Relaxed structures from a DFT study of Bi on Si's site at the Frank partial of interstitial type in Si (Fd-3m)

They can include metastable forms and reference structures, such as a clean host or a free molecule. Learned potentials proposed many of the starting structures, and made any amorphous part.

The defect in the dipole's cell (BiSi623, charge +1), relaxed in r2SCAN:
624
Lattice="20.0514 -20.3168 -0.0005 20.2121 20.3168 -0.0013 0 0 15.3992" pbc="T T T"
Si 25.354 -12.401 0.018
Si 18.645 -9.759 0.017
Si 14.115 -9.162 0.004
Si 20.894 -9.013 0.037
Si 14.132 -6.771 0.042
Si 25.554 6.797 0.039
Si 18.795 9.02 0.037
Si 25.575 9.188 0.002
Si 21.042 9.772 0.017
Si 14.338 12.394 0.017
Si 25.366 -10.059 0.054
Si 27.651 -9.538 0.096
Si 27.646 -7.158 0.106
Si 20.916 -6.662 0.075
Si 29.923 -6.625 0.102
Si 23.195 -5.977 0.093
Si 16.367 -5.899 0.066
Si 29.959 -4.246 0.099
Si 23.234 -3.599 0.132
Si 16.379 -3.519 0.116
Si 25.522 -2.894 0.146
Si 11.798 -2.813 0.119
Si 18.657 -2.738 0.125
Si 21.028 2.752 0.124
Si 27.869 2.904 0.083
Si 23.303 3.539 0.112
Si 16.447 3.603 0.137
Si 23.321 5.919 0.063
Si 16.491 5.978 0.097
Si 9.775 6.556 0.129
Si 18.769 6.67 0.076
Si 12.04 7.134 0.115
Si 12.039 9.514 0.096
Si 14.321 10.051 0.055
Si 25.452 -0.463 0.239
Si 18.705 -0.366 0.189
Si 20.98 0.38 0.188
Si 27.647 0.424 0.185
Si 14.162 2.891 0.164
Si 9.756 4.16 0.175
Si 14.171 0.471 0.277
Si 11.912 -0.297 0.423
Si 8.302 -1.34 1.473
Si 31.417 1.383 1.478
Si 6.014 -1.137 1.598
Si 33.701 1.151 1.597
Si 35.854 -1.947 1.739
Si 33.746 -1.114 1.652
Si 5.955 1.124 1.656
Si 3.846 1.954 1.74
Si 37.818 1.98 1.736
Si 22.091 18.349 1.733
Si 19.752 -19.148 1.753
Si 17.561 -15.995 1.839
Si 6.385 -4.766 1.841
Si 8.503 -3.635 1.84
Si 31.188 3.673 1.841
Si 33.311 4.793 1.841
Si 22.131 16.008 1.836
Si 19.945 19.158 1.751
Si 24.117 -16.063 1.87
Si 19.756 -15.205 1.856
Si 26.44 -13.256 1.943
Si 13.081 -13.199 1.869
Si 19.75 -12.875 1.898
Si 15.265 -12.227 1.889
Si 21.984 -12.152 1.919
Si 15.272 -9.871 1.926
Si 10.807 -9.571 1.892
Si 17.5 -9.017 1.946
Si 10.854 -7.192 1.888
Si 33.336 -4.74 1.897
Si 35.63 -4.247 1.869
Si 6.361 4.736 1.897
Si 28.838 7.22 1.888
Si 22.19 9.034 1.944
Si 28.884 9.598 1.891
Si 24.418 9.894 1.924
Si 17.705 12.153 1.918
Si 24.428 12.25 1.886
Si 19.938 12.884 1.897
Si 26.612 13.225 1.866
Si 13.255 13.25 1.942
Si 19.937 15.215 1.854
Si 28.738 -10.448 2.027
Si 22 -9.819 1.959
Si 24.274 -9.202 1.982
Si 31.007 -7.515 2.033
Si 24.284 -6.843 2.017
Si 17.516 -6.656 1.987
Si 26.564 -6.25 2.04
Si 12.976 -6.031 1.97
Si 19.779 -5.882 2.005
Si 12.965 -3.595 2.034
Si 19.81 -3.518 2.045
Si 15.225 -2.737 2.048
Si 24.458 2.761 2.045
Si 19.876 3.531 2.045
Si 26.714 3.625 2.032
Si 19.91 5.895 2.004
Si 26.714 6.063 1.969
Si 13.106 6.202 2.044
Si 22.171 6.673 1.985
Si 15.385 6.824 2.018
Si 8.692 7.49 2.039
Si 15.408 9.187 1.982
Si 17.682 9.818 1.959
Si 10.956 10.426 2.026
Si 26.571 -3.846 2.071
Si 28.892 -3.485 2.092
Si 22.099 -2.787 2.063
Si 22.123 -0.41 2.121
Si 17.565 0.422 2.12
Si 17.59 2.798 2.064
Si 10.79 3.153 2.134
Si 13.068 3.796 2.08
Si 15.3 -0.342 2.174
Si 24.39 0.366 2.174
Bi 28.789 -0.773 2.371
Si 10.876 0.716 2.423
Si 8.827 -0.07 3.335
Si 31.043 0.181 3.419
Si 5.038 -1.927 3.545
Si 32.586 -1.592 3.597
Si 2.884 -1.159 3.648
Si 7.154 1.594 3.575
Si 34.664 1.946 3.552
Si 20.763 -18.343 3.682
Si 36.848 -1.142 3.667
Si 2.848 1.154 3.665
Si 36.817 1.171 3.652
Si 18.934 18.354 3.68
Si 20.832 -16.002 3.776
Si 23.048 -15.265 3.798
Si 16.469 -15.226 3.77
Si 23.076 -12.952 3.841
Si 16.43 -12.904 3.811
Si 18.643 -12.099 3.827
Si 11.954 -10.226 3.819
Si 9.706 -6.539 3.803
Si 5.181 -4.216 3.756
Si 9.726 -4.149 3.788
Si 32.255 -3.877 3.818
Si 7.444 3.879 3.819
Si 29.976 4.186 3.798
Si 34.511 4.235 3.758
Si 29.987 6.575 3.807
Si 32.125 7.728 3.799
Si 27.737 10.254 3.817
Si 21.049 12.112 3.825
Si 27.782 12.617 3.795
Si 23.261 12.922 3.807
Si 16.615 12.957 3.84
Si 23.225 15.243 3.766
Si 16.646 15.27 3.798
Si 18.861 16.012 3.775
Si 25.355 -12.399 3.869
Si 25.368 -10.057 3.906
Si 18.646 -9.758 3.868
Si 14.116 -9.161 3.854
Si 20.895 -9.011 3.888
Si 14.132 -6.77 3.892
Si 20.918 -6.659 3.927
Si 23.198 -5.974 3.947
Si 16.367 -5.898 3.916
Si 23.322 5.919 3.914
Si 16.491 5.978 3.946
Si 18.769 6.67 3.926
Si 25.554 6.797 3.891
Si 18.795 9.02 3.887
Si 25.575 9.188 3.851
Si 12.039 9.515 3.95
Si 21.042 9.772 3.866
Si 14.321 10.051 3.906
Si 14.338 12.394 3.869
Si 27.654 -9.533 3.95
Si 27.651 -7.152 3.968
Si 29.927 -6.61 3.989
Si 23.241 -3.594 3.985
Si 16.38 -3.519 3.965
Si 25.532 -2.886 4.019
Si 11.798 -2.813 3.969
Si 18.658 -2.738 3.974
Si 18.705 -0.366 4.037
Si 20.979 0.38 4.037
Si 21.028 2.752 3.974
Si 14.162 2.892 4.014
Si 27.886 2.892 3.988
Si 23.304 3.539 3.966
Si 16.447 3.603 3.986
Si 9.756 4.16 4.024
Si 9.775 6.556 3.979
Si 12.04 7.135 3.966
Si 29.957 -4.225 4.057
Si 25.499 -0.454 4.144
Si 14.172 0.471 4.126
Si 11.912 -0.297 4.273
Si 27.702 0.432 4.454
Si 8.301 -1.34 5.322
Si 6.014 -1.137 5.447
Si 31.44 1.404 5.408
Si 33.768 -1.113 5.531
Si 5.955 1.124 5.505
Si 33.721 1.15 5.471
Si 19.753 -19.147 5.603
Si 35.871 -1.95 5.602
Si 3.846 1.955 5.59
Si 37.82 1.982 5.588
Si 22.091 18.349 5.582
Si 19.945 19.159 5.602
Si 24.118 -16.063 5.72
Si 17.563 -15.993 5.689
Si 19.758 -15.203 5.706
Si 13.085 -13.194 5.722
Si 19.754 -12.872 5.748
Si 15.268 -12.225 5.74
Si 10.807 -9.57 5.743
Si 10.854 -7.192 5.738
Si 6.385 -4.766 5.69
Si 33.335 -4.735 5.749
Si 35.63 -4.248 5.721
Si 8.503 -3.635 5.689
Si 31.199 3.694 5.708
Si 6.362 4.737 5.747
Si 33.322 4.8 5.698
Si 28.836 7.224 5.742
Si 28.884 9.601 5.742
Si 24.428 12.25 5.736
Si 19.938 12.884 5.746
Si 26.612 13.226 5.715
Si 19.937 15.215 5.704
Si 22.131 16.008 5.685
Si 26.44 -13.255 5.793
Si 21.988 -12.145 5.769
Si 15.272 -9.869 5.776
Si 22.008 -9.81 5.809
Si 24.284 -9.185 5.833
Si 17.501 -9.016 5.797
Si 17.516 -6.656 5.837
Si 12.976 -6.03 5.82
Si 26.708 6.073 5.827
Si 22.171 6.673 5.835
Si 22.19 9.035 5.794
Si 15.408 9.187 5.833
Si 17.682 9.818 5.808
Si 24.417 9.894 5.773
Si 17.705 12.153 5.768
Si 13.254 13.254 5.793
Si 28.739 -10.448 5.879
Si 31.009 -7.519 5.9
Si 24.305 -6.821 5.868
Si 26.586 -6.207 5.893
Si 19.778 -5.882 5.855
Si 26.62 -3.797 5.932
Si 12.965 -3.595 5.883
Si 19.808 -3.519 5.895
Si 22.096 -2.787 5.914
Si 15.225 -2.737 5.897
Si 17.59 2.798 5.913
Si 24.456 2.758 5.899
Si 19.876 3.531 5.895
Si 26.708 3.643 5.902
Si 13.068 3.796 5.93
Si 19.91 5.895 5.853
Si 13.106 6.202 5.894
Si 15.385 6.824 5.868
Si 8.693 7.49 5.889
Si 10.957 10.424 5.883
Si 28.895 -3.148 5.978
Si 22.106 -0.41 5.975
Si 15.3 -0.342 6.023
Si 17.565 0.421 5.97
Si 24.364 0.359 6.035
Si 10.79 3.153 5.984
Si 28.829 -0.699 6.316
Si 10.876 0.717 6.272
Si 8.827 -0.07 7.184
Si 30.879 0.086 7.219
Si 5.037 -1.926 7.394
Si 32.547 -1.586 7.436
Si 7.154 1.594 7.425
Si 34.679 1.947 7.418
Si 20.763 -18.342 7.533
Si 2.883 -1.159 7.498
Si 36.86 -1.142 7.526
Si 2.848 1.154 7.515
Si 36.828 1.171 7.509
Si 18.943 18.353 7.536
Si 20.833 -16 7.626
Si 23.049 -15.263 7.647
Si 16.474 -15.224 7.622
Si 5.181 -4.215 7.606
Si 9.726 -4.149 7.637
Si 29.963 4.185 7.65
Si 34.518 4.236 7.614
Si 32.122 7.727 7.649
Si 27.782 12.619 7.645
Si 23.225 15.244 7.615
Si 16.647 15.27 7.649
Si 18.863 16.011 7.626
Si 16.433 -12.903 7.661
Si 23.078 -12.949 7.691
Si 25.357 -12.394 7.718
Si 18.645 -12.097 7.677
Si 11.953 -10.227 7.669
Si 18.648 -9.757 7.718
Si 14.115 -9.162 7.704
Si 20.896 -9.01 7.737
Si 14.131 -6.771 7.742
Si 9.705 -6.538 7.653
Si 32.251 -3.873 7.668
Si 7.444 3.879 7.669
Si 29.984 6.573 7.658
Si 25.55 6.804 7.746
Si 18.795 9.02 7.736
Si 25.573 9.193 7.704
Si 21.042 9.773 7.715
Si 27.736 10.256 7.667
Si 21.049 12.113 7.674
Si 14.338 12.396 7.719
Si 23.26 12.923 7.656
Si 16.616 12.956 7.691
Si 25.371 -10.051 7.755
Si 27.656 -9.524 7.798
Si 27.653 -7.141 7.814
Si 20.92 -6.659 7.776
Si 29.917 -6.56 7.824
Si 23.199 -5.971 7.795
Si 16.366 -5.899 7.766
Si 23.239 -3.595 7.835
Si 16.378 -3.519 7.815
Si 11.797 -2.813 7.818
Si 18.655 -2.739 7.824
Si 21.026 2.752 7.825
Si 27.892 2.843 7.821
Si 23.302 3.538 7.817
Si 16.446 3.603 7.835
Si 23.32 5.919 7.765
Si 16.491 5.978 7.796
Si 9.776 6.556 7.829
Si 18.768 6.67 7.775
Si 12.04 7.134 7.817
Si 12.04 9.513 7.802
Si 14.321 10.052 7.756
Si 29.939 -4.158 7.866
Si 25.525 -2.883 7.863
Si 18.699 -0.367 7.889
Si 20.971 0.38 7.891
Si 14.161 2.891 7.863
Si 9.756 4.16 7.874
Si 25.512 -0.46 7.976
Si 14.17 0.47 7.975
Si 11.911 -0.297 8.122
Si 27.77 0.32 8.143
Si 8.302 -1.339 9.172
Si 31.398 1.36 9.196
Si 6.014 -1.137 9.297
Si 33.685 1.148 9.309
Si 35.852 -1.947 9.445
Si 33.744 -1.113 9.367
Si 5.955 1.124 9.355
Si 3.847 1.956 9.439
Si 37.825 1.982 9.444
Si 22.094 18.349 9.435
Si 19.757 -19.147 9.456
Si 17.566 -15.993 9.541
Si 6.385 -4.765 9.54
Si 8.503 -3.634 9.539
Si 31.191 3.659 9.544
Si 33.311 4.788 9.545
Si 22.132 16.008 9.536
Si 19.949 19.159 9.456
Si 24.118 -16.062 9.569
Si 19.76 -15.202 9.557
Si 26.441 -13.254 9.642
Si 13.081 -13.203 9.57
Si 19.755 -12.871 9.598
Si 15.265 -12.229 9.59
Si 21.989 -12.144 9.619
Si 15.271 -9.872 9.626
Si 10.806 -9.57 9.592
Si 17.5 -9.018 9.646
Si 10.853 -7.192 9.588
Si 33.333 -4.734 9.596
Si 35.628 -4.247 9.569
Si 6.362 4.738 9.597
Si 28.833 7.224 9.59
Si 22.189 9.036 9.644
Si 28.882 9.601 9.592
Si 24.414 9.9 9.623
Si 17.706 12.152 9.618
Si 24.427 12.254 9.586
Si 19.939 12.884 9.596
Si 26.611 13.227 9.565
Si 13.252 13.257 9.642
Si 19.938 15.214 9.554
Si 28.739 -10.444 9.726
Si 22.009 -9.809 9.659
Si 24.284 -9.183 9.682
Si 31.001 -7.496 9.733
Si 24.305 -6.82 9.716
Si 17.516 -6.657 9.686
Si 26.585 -6.202 9.74
Si 12.975 -6.031 9.67
Si 19.778 -5.882 9.704
Si 12.964 -3.595 9.733
Si 19.807 -3.519 9.745
Si 15.223 -2.738 9.747
Si 24.46 2.754 9.745
Si 19.872 3.532 9.744
Si 26.718 3.623 9.731
Si 19.908 5.895 9.703
Si 26.711 6.061 9.668
Si 13.107 6.199 9.743
Si 22.168 6.675 9.684
Si 15.385 6.824 9.718
Si 8.693 7.493 9.738
Si 15.41 9.187 9.682
Si 17.683 9.817 9.658
Si 10.954 10.439 9.725
Si 26.622 -3.793 9.774
Si 28.9 -3.147 9.824
Si 22.094 -2.787 9.761
Si 22.115 -0.41 9.818
Si 17.558 0.422 9.818
Si 17.587 2.798 9.763
Si 10.79 3.152 9.833
Si 13.068 3.794 9.779
Si 15.296 -0.343 9.873
Si 24.38 0.357 9.87
Si 28.822 -0.704 10.118
Si 10.876 0.716 10.122
Si 8.827 -0.07 11.035
Si 30.866 0.083 11.049
Si 5.04 -1.927 11.245
Si 32.537 -1.586 11.282
Si 2.887 -1.159 11.349
Si 7.155 1.594 11.275
Si 34.659 1.94 11.255
Si 20.767 -18.342 11.383
Si 36.847 -1.143 11.37
Si 2.851 1.154 11.365
Si 36.814 1.17 11.353
Si 18.933 18.353 11.383
Si 20.834 -16 11.477
Si 23.05 -15.263 11.497
Si 16.469 -15.226 11.47
Si 16.431 -12.905 11.51
Si 23.078 -12.95 11.54
Si 18.643 -12.099 11.527
Si 11.953 -10.228 11.518
Si 9.705 -6.538 11.502
Si 5.182 -4.216 11.457
Si 9.726 -4.149 11.487
Si 32.25 -3.873 11.517
Si 7.444 3.879 11.518
Si 29.965 4.177 11.488
Si 34.513 4.231 11.459
Si 29.985 6.567 11.502
Si 32.121 7.725 11.497
Si 25.572 9.194 11.548
Si 27.735 10.258 11.516
Si 21.049 12.113 11.525
Si 27.782 12.62 11.495
Si 23.261 12.923 11.508
Si 16.616 12.956 11.539
Si 23.226 15.243 11.466
Si 16.647 15.27 11.496
Si 18.862 16.011 11.474
Si 25.357 -12.395 11.568
Si 25.371 -10.052 11.604
Si 18.647 -9.758 11.567
Si 27.655 -9.526 11.647
Si 14.114 -9.163 11.553
Si 20.895 -9.011 11.586
Si 14.131 -6.772 11.591
Si 20.918 -6.66 11.625
Si 23.197 -5.972 11.644
Si 16.365 -5.9 11.615
Si 23.318 5.92 11.611
Si 16.491 5.978 11.646
Si 18.768 6.67 11.626
Si 25.548 6.806 11.583
Si 18.795 9.02 11.587
Si 12.04 9.512 11.641
Si 21.042 9.773 11.566
Si 14.322 10.051 11.604
Si 14.338 12.394 11.565
Si 27.653 -7.143 11.659
Si 29.916 -6.564 11.671
Si 29.938 -4.163 11.709
Si 23.238 -3.596 11.682
Si 16.377 -3.52 11.665
Si 25.523 -2.884 11.705
Si 11.797 -2.813 11.669
Si 18.654 -2.739 11.673
Si 18.695 -0.367 11.734
Si 20.964 0.38 11.728
Si 21.023 2.752 11.671
Si 27.892 2.842 11.66
Si 14.161 2.891 11.714
Si 23.298 3.54 11.658
Si 16.446 3.603 11.686
Si 9.756 4.16 11.724
Si 9.775 6.556 11.677
Si 12.04 7.133 11.662
Si 25.513 -0.461 11.818
Si 14.171 0.47 11.827
Si 27.773 0.32 11.946
Si 11.912 -0.297 11.973
Si 8.302 -1.339 13.022
Si 31.394 1.356 13.034
Si 6.015 -1.137 13.148
Si 33.733 -1.117 13.214
Si 5.956 1.124 13.206
Si 33.681 1.145 13.155
Si 19.755 -19.148 13.301
Si 35.845 -1.947 13.294
Si 3.847 1.955 13.29
Si 37.822 1.981 13.285
Si 22.093 18.349 13.282
Si 19.947 19.158 13.301
Si 24.118 -16.063 13.419
Si 17.563 -15.994 13.389
Si 19.758 -15.203 13.406
Si 13.08 -13.204 13.418
Si 19.753 -12.872 13.448
Si 15.264 -12.23 13.438
Si 10.807 -9.57 13.441
Si 10.854 -7.192 13.437
Si 6.385 -4.766 13.391
Si 33.337 -4.739 13.44
Si 35.63 -4.248 13.417
Si 8.503 -3.635 13.39
Si 31.192 3.656 13.386
Si 6.362 4.736 13.446
Si 33.31 4.787 13.391
Si 28.835 7.224 13.433
Si 28.883 9.601 13.439
Si 24.428 12.25 13.436
Si 19.938 12.884 13.446
Si 26.611 13.226 13.416
Si 19.937 15.214 13.404
Si 22.131 16.008 13.386
Si 26.44 -13.256 13.491
Si 21.987 -12.146 13.468
Si 15.27 -9.873 13.475
Si 22.007 -9.811 13.508
Si 24.282 -9.188 13.531
Si 17.499 -9.019 13.495
Si 17.514 -6.657 13.536
Si 12.975 -6.031 13.52
Si 26.706 6.075 13.507
Si 22.17 6.674 13.534
Si 22.19 9.035 13.494
Si 15.408 9.187 13.531
Si 17.682 9.818 13.508
Si 24.417 9.894 13.473
Si 17.705 12.153 13.467
Si 13.254 13.251 13.489
Si 28.738 -10.45 13.573
Si 31.008 -7.525 13.564
Si 24.302 -6.824 13.564
Si 26.583 -6.211 13.587
Si 19.776 -5.884 13.553
Si 26.616 -3.802 13.615
Si 12.965 -3.595 13.584
Si 19.806 -3.521 13.594
Si 22.092 -2.789 13.608
Si 15.225 -2.737 13.597
Si 17.589 2.797 13.614
Si 24.449 2.76 13.589
Si 19.875 3.531 13.594
Si 26.699 3.647 13.551
Si 13.068 3.796 13.629
Si 19.91 5.895 13.554
Si 13.106 6.202 13.592
Si 15.385 6.824 13.568
Si 8.692 7.489 13.587
Si 10.957 10.42 13.567
Si 28.892 -3.159 13.663
Si 22.094 -0.412 13.657
Si 15.3 -0.342 13.724
Si 17.565 0.421 13.67
Si 24.346 0.361 13.691
Si 10.79 3.153 13.683
Si 28.834 -0.7 13.92
Si 10.876 0.716 13.972
Si 8.827 -0.07 14.885
Si 30.863 0.088 14.9
Si 5.038 -1.927 15.094
Si 32.526 -1.59 15.132
Si 7.155 1.594 15.125
Si 34.669 1.945 15.092
Si 20.763 -18.343 15.232
Si 2.884 -1.159 15.198
Si 36.851 -1.144 15.213
Si 2.848 1.153 15.214
Si 36.819 1.169 15.198
Si 18.936 18.353 15.229
Si 20.831 -16.002 15.326
Si 23.048 -15.266 15.347
Si 16.469 -15.226 15.319
Si 5.181 -4.215 15.306
Si 9.726 -4.15 15.337
Si 29.972 4.186 15.329
Si 34.512 4.233 15.306
Si 29.985 6.574 15.349
Si 32.123 7.727 15.345
Si 27.782 12.617 15.345
Si 23.225 15.243 15.316
Si 16.646 15.27 15.346
Si 18.862 16.011 15.324
Si 23.075 -12.953 15.39
Si 16.43 -12.905 15.359
Si 18.643 -12.099 15.376
Si 11.953 -10.227 15.367
Si 9.706 -6.539 15.352
Si 32.262 -3.884 15.365
Si 7.444 3.879 15.368
Si 27.737 10.254 15.366
Si 21.049 12.112 15.375
Si 23.261 12.922 15.357
Si 16.616 12.956 15.389
